Relaxed structures: Rb2KRhCl6

One point defect at a time was put into Rb2KRhCl6: Cl vacancy; Rh interstitial; H interstitial. The perfect cell has 30 atoms. Its lattice was held, and the atoms relaxed.

Rb2KRhCl6 (P-3m1), relaxed in r2SCAN:
{"group": "P-3m1", "cell": {"a": 7.09, "c": 7.578}, "sites": [["Cl", "6i", 0.1567, 0.3134, 0.318], ["K", "1a", 0, 0, 0], ["Rb", "2d", "1/3", "2/3", 0.6451], ["Rh", "1b", 0, 0, 0.5]]}

Rb2KRhCl6 (P-3m1), relaxed in PBEsol:
{"group": "P-3m1", "cell": {"a": 7.006, "c": 7.534}, "sites": [["Cl", "6i", 0.1566, 0.3132, 0.3186], ["K", "1a", 0, 0, 0], ["Rb", "2d", "1/3", "2/3", 0.6422], ["Rh", "1b", 0, 0, 0.5]]}

A neutral Cl vacancy in Rb2KRhCl6 (P-3m1), 30-atom cell, spin-polarized, relaxed in r2SCAN:
29
Lattice="7.0904 0 7.5782 -3.5452 6.1405 7.5782 -3.5452 -6.1405 7.5782" pbc="T T T"
K -0.026 0.034 0.059
Rh -0.041 0.055 3.793
Cl -1.674 -0.979 5.168
Cl 1.682 -0.823 5.176
Cl -0.157 2.002 5.159
K -0.033 0.051 7.572
Cl -1.955 -5.067 10.004
Cl -0.12 -1.897 9.972
Cl 1.637 0.908 9.995
Cl 5.348 0.912 9.981
Cl -1.668 1.047 9.982
Cl -3.479 4.27 10.007
Rb -3.554 -2.027 10.193
Rb 3.516 -2.207 10.288
Rb 0.136 4.175 10.346
Rh -0.065 0.008 11.364
Rb 0.084 -4.121 12.404
Rb 3.442 1.88 12.46
Rb -3.448 2.198 12.471
Cl 1.57 -1.041 12.735
Cl -1.788 -0.893 12.738
Cl 3.765 -4.321 12.802
Cl 0.004 1.92 12.767
Cl 2.099 5.038 12.821
K -0.026 -0.033 15.2
Cl -1.786 1.009 17.416
Cl 0.119 -2.004 17.581
Cl 1.778 0.904 17.56
Rh 0.065 -0.038 18.898

A neutral Cl vacancy in Rb2KRhCl6 (P-3m1), 30-atom cell, spin-polarized, relaxed in PBEsol:
29
Lattice="7.006 0 7.5336 -3.503 6.0674 7.5336 -3.503 -6.0674 7.5336" pbc="T T T"
Rh -0.037 0.057 3.769
Cl -1.651 -0.965 5.129
Cl 1.662 -0.817 5.136
Cl -0.146 1.972 5.129
K -0.033 0.039 7.527
K 6.972 0.044 7.591
Cl -1.926 -5.005 9.946
Cl -0.119 -1.882 9.921
Cl 1.617 0.889 9.937
Cl 5.288 0.914 9.928
Cl -1.65 1.027 9.924
Cl -3.438 4.225 9.944
Rb -3.524 -1.996 10.17
Rb 3.48 -2.181 10.254
Rb 0.141 4.119 10.3
Rh -0.064 0.004 11.297
Rb 0.068 -4.066 12.323
Rb 3.403 1.866 12.364
Rb -3.413 2.168 12.364
Cl 3.726 -4.277 12.715
Cl 1.55 -1.029 12.657
Cl -1.763 -0.881 12.662
Cl 0.004 1.895 12.683
Cl 2.083 4.979 12.735
K -0.026 -0.027 15.11
Cl -1.746 0.988 17.352
Cl 0.105 -1.971 17.475
Cl 1.743 0.896 17.455
Rh 0.059 -0.034 18.782

A neutral Cl vacancy in Rb2KRhCl6 (P-3m1), 30-atom cell, spin-polarized, relaxed in HSE06:
29
Lattice="7.1954 0 7.6299 -3.5977 6.2314 7.6299 -3.5977 -6.2314 7.6299" pbc="T T T"
Rh -0.053 0.069 3.82
Cl -1.651 -0.993 5.193
Cl 1.683 -0.767 5.194
Cl -0.208 2.003 5.179
K -0.037 0.064 7.623
K 7.131 0.049 7.707
Cl -0.168 -1.878 10.045
Cl -2.059 -5.111 10.081
Cl 1.63 0.878 10.078
Cl 5.427 0.88 10.072
Cl -1.65 1.073 10.058
Cl -3.502 4.388 10.093
Rb -3.615 -2.048 10.295
Rb 3.567 -2.283 10.433
Rb 0.173 4.257 10.482
Rh -0.079 0.011 11.437
Rb 0.035 -4.15 12.419
Rb 3.485 1.887 12.498
Rb -3.483 2.244 12.498
Cl 1.527 -1.06 12.806
Cl -1.809 -0.855 12.802
Cl 0.018 1.91 12.835
Cl 3.895 -4.463 12.887
Cl 2.234 5.079 12.904
K -0.049 -0.022 15.307
Cl -1.785 1.003 17.578
Cl 0.144 -2.013 17.689
Cl 1.793 0.887 17.669
Rh 0.106 -0.064 19.021

A neutral Rh interstitial in Rb2KRhCl6 (P-3m1), 30-atom cell, spin-polarized, relaxed in r2SCAN:
{"group": "P-1", "cell": {"a": 10.378, "b": 10.378, "c": 10.378, "alpha": 72.55, "beta": 72.55, "gamma": 72.55}, "sites": [["Cl", "2i", 0.0532, 0.2425, 0.8903], ["Cl", "2i", 0.0567, 0.7155, 0.4018], ["Cl", "2i", 0.1002, 0.446, 0.283], ["Cl", "2i", 0.2195, 0.8936, 0.0759], ["Cl", "2i", 0.2645, 0.5973, 0.9494], ["Cl", "2i", 0.2798, 0.1124, 0.4516], ["Cl", "2i", 0.3811, 0.579, 0.2364], ["Cl", "2i", 0.4233, 0.7898, 0.5957], ["Cl", "2i", 0.4233, 0.0476, 0.7242], ["K", "1c", 0, 0.5, 0], ["K", "2i", 0.3062, 0.8544, 0.3385], ["Rb", "2i", 0.1235, 0.9517, 0.7937], ["Rb", "2i", 0.2851, 0.3662, 0.5818], ["Rb", "2i", 0.4549, 0.2942, 0.1185], ["Rh", "1f", 0.5, 0, 0.5], ["Rh", "1g", 0, 0.5, 0.5], ["Rh", "2i", 0.1645, 0.6675, 0.1709]]}

A neutral Rh interstitial in Rb2KRhCl6 (P-3m1), 30-atom cell, spin-polarized, relaxed in PBEsol:
{"group": "P-1", "cell": {"a": 10.288, "b": 10.288, "c": 10.288, "alpha": 72.28, "beta": 72.28, "gamma": 72.28}, "sites": [["Cl", "2i", 0.0463, 0.7248, 0.4234], ["Cl", "2i", 0.1066, 0.9237, 0.7818], ["Cl", "2i", 0.1118, 0.4515, 0.2793], ["Cl", "2i", 0.21, 0.4034, 0.5772], ["Cl", "2i", 0.2426, 0.8908, 0.053], ["Cl", "2i", 0.2857, 0.6003, 0.9439], ["Cl", "2i", 0.4015, 0.0494, 0.7358], ["Cl", "2i", 0.4204, 0.7651, 0.6192], ["Cl", "2i", 0.4473, 0.284, 0.1014], ["K", "1d", 0.5, 0, 0], ["K", "2i", 0.1465, 0.6617, 0.6926], ["Rb", "2i", 0.0473, 0.2056, 0.8752], ["Rb", "2i", 0.295, 0.1198, 0.4555], ["Rb", "2i", 0.3617, 0.5801, 0.2849], ["Rh", "1e", 0.5, 0.5, 0], ["Rh", "1g", 0, 0.5, 0.5], ["Rh", "2i", 0.3322, 0.8296, 0.8356]]}

A neutral Rh interstitial in Rb2KRhCl6 (P-3m1), 30-atom cell, spin-polarized, relaxed in HSE06:
{"group": "P-1", "cell": {"a": 10.488, "b": 10.488, "c": 10.488, "alpha": 72.91, "beta": 72.91, "gamma": 72.91}, "sites": [["Cl", "2i", 0.0466, 0.7202, 0.4271], ["Cl", "2i", 0.1067, 0.4543, 0.2826], ["Cl", "2i", 0.1097, 0.917, 0.7862], ["Cl", "2i", 0.2074, 0.4067, 0.5734], ["Cl", "2i", 0.2471, 0.8862, 0.0518], ["Cl", "2i", 0.2872, 0.5973, 0.9436], ["Cl", "2i", 0.4026, 0.0436, 0.7387], ["Cl", "2i", 0.4187, 0.7624, 0.6245], ["Cl", "2i", 0.4475, 0.2851, 0.0995], ["K", "1d", 0.5, 0, 0], ["K", "2i", 0.1479, 0.6591, 0.6952], ["Rb", "2i", 0.0473, 0.2024, 0.8734], ["Rb", "2i", 0.298, 0.1203, 0.456], ["Rb", "2i", 0.36, 0.5808, 0.2825], ["Rh", "1e", 0.5, 0.5, 0], ["Rh", "1g", 0, 0.5, 0.5], ["Rh", "2i", 0.3338, 0.825, 0.8381]]}

A neutral H interstitial in Rb2KRhCl6 (P-3m1), 30-atom cell, spin-polarized, relaxed in r2SCAN:
31
Lattice="7.0904 0 7.5782 -3.5452 6.1405 7.5782 -3.5452 -6.1405 7.5782" pbc="T T T"
Rh -0.023 -0.088 3.807
Cl 1.595 -1.119 5.205
Cl -1.742 -0.954 5.179
Cl 0.029 1.846 5.173
K -0.002 -0.094 7.64
K -3.478 5.966 7.64
Cl -1.763 0.997 9.791
Cl -1.844 -5.363 10.011
Cl 0.039 -2.068 10.019
Cl 1.789 0.781 10.033
Cl 5.471 0.943 9.976
Cl -3.643 4.113 10.043
Rb 3.566 -2.076 10.222
Rb -3.421 -2.055 10.254
Rb -0.031 3.859 10.369
Rh 0.023 -0.104 11.35
Rb -3.352 1.865 12.422
Rb -0.206 -4.249 12.521
Rb 3.624 2.013 12.503
Cl -5.419 -1.121 12.75
Cl -1.602 -1.078 12.8
Cl 0.211 1.747 12.848
Cl 1.852 5.224 12.846
Cl 3.847 -4.281 12.878
H 2.743 -2.815 13.293
Cl 1.969 -1.728 13.535
K -0.147 -0.038 15.272
Cl 1.68 0.821 17.601
Cl -0.152 -1.94 17.657
Cl -1.627 1.044 17.729
Rh 0.012 -0.048 19.021

A neutral H interstitial in Rb2KRhCl6 (P-3m1), 30-atom cell, spin-polarized, relaxed in PBEsol:
31
Lattice="7.006 0 7.5336 -3.503 6.0674 7.5336 -3.503 -6.0674 7.5336" pbc="T T T"
Rh -0.035 -0.09 3.789
Cl 0.023 1.828 5.132
Cl 1.561 -1.105 5.178
Cl -1.735 -0.925 5.157
K -0.014 -0.076 7.593
K -3.463 5.868 7.605
Cl -1.718 0.989 9.781
Cl -1.833 -5.321 9.947
Cl 5.396 0.927 9.924
Cl 0.004 -2.017 9.954
Cl 1.741 0.788 9.968
Cl -3.619 4.049 10.007
Rb -3.371 -2.034 10.231
Rb 3.503 -2.001 10.194
Rb -0.042 3.822 10.332
Rh 0.01 -0.087 11.282
Rb -0.226 -4.185 12.403
Rb -3.275 1.844 12.37
Rb 3.561 1.981 12.394
Cl -5.386 -1.151 12.691
Cl -1.578 -1.044 12.729
Cl 3.881 -4.243 12.817
Cl 0.213 1.731 12.765
Cl 1.802 5.225 12.76
H 2.759 -2.887 13.149
Cl 1.923 -1.78 13.334
K -0.075 -0.048 15.18
Cl 1.713 0.769 17.53
Cl -0.195 -1.896 17.567
Cl -1.549 1.1 17.624
Rh 0.024 -0.033 18.923
